Relaxed structures: I4/mmm In(101) on Im-3m W(111)

7 cells of In(101) on 4 of W(111), with [12-1] along [10-1]; the film is strained by +2.1% and +1.5% in the plane and −2.9% along its normal. The learned potential PET-MAD placed the film on the substrate, for up to three pairs of terminations. DFT then relaxed up to 6 Å on each side of the interface, with the rest of the substrate held and the rest of the film rigid, and the same atoms of each slab alone.

The strained slab of I4/mmm In(101) alone (In35), relaxed in r2SCAN+rVV10:
35
Lattice="8.9346 0 0 -4.4673 7.7376 0 0 0 24" pbc="T T F"
In 2.078 0.134 6.733
In 7.821 1.239 6.733
In 4.63 2.345 6.733
In 1.439 3.45 6.733
In -1.752 4.555 6.733
In 3.992 5.661 6.733
In 0.801 6.766 6.733
In 5.758 1.02 9.381
In 2.567 2.125 9.381
In -0.623 3.23 9.381
In 5.12 4.336 9.381
In 1.929 5.441 9.381
In -1.262 6.546 9.381
In 4.482 7.652 9.381
In 3.786 0.734 11.994
In 0.595 1.839 11.994
In 6.338 2.945 11.994
In 3.148 4.05 11.994
In -0.043 5.155 11.994
In -3.234 6.261 11.994
In 2.509 7.366 11.994
In 1.861 0.37 14.545
In 7.605 1.476 14.545
In 4.414 2.581 14.545
In 1.223 3.686 14.545
In -1.968 4.792 14.545
In 3.776 5.897 14.545
In 0.585 7.003 14.545
In 8.877 0.017 17.193
In 5.686 1.122 17.193
In 2.495 2.228 17.193
In -0.696 3.333 17.193
In 5.047 4.438 17.193
In 1.857 5.544 17.193
In -1.334 6.649 17.193
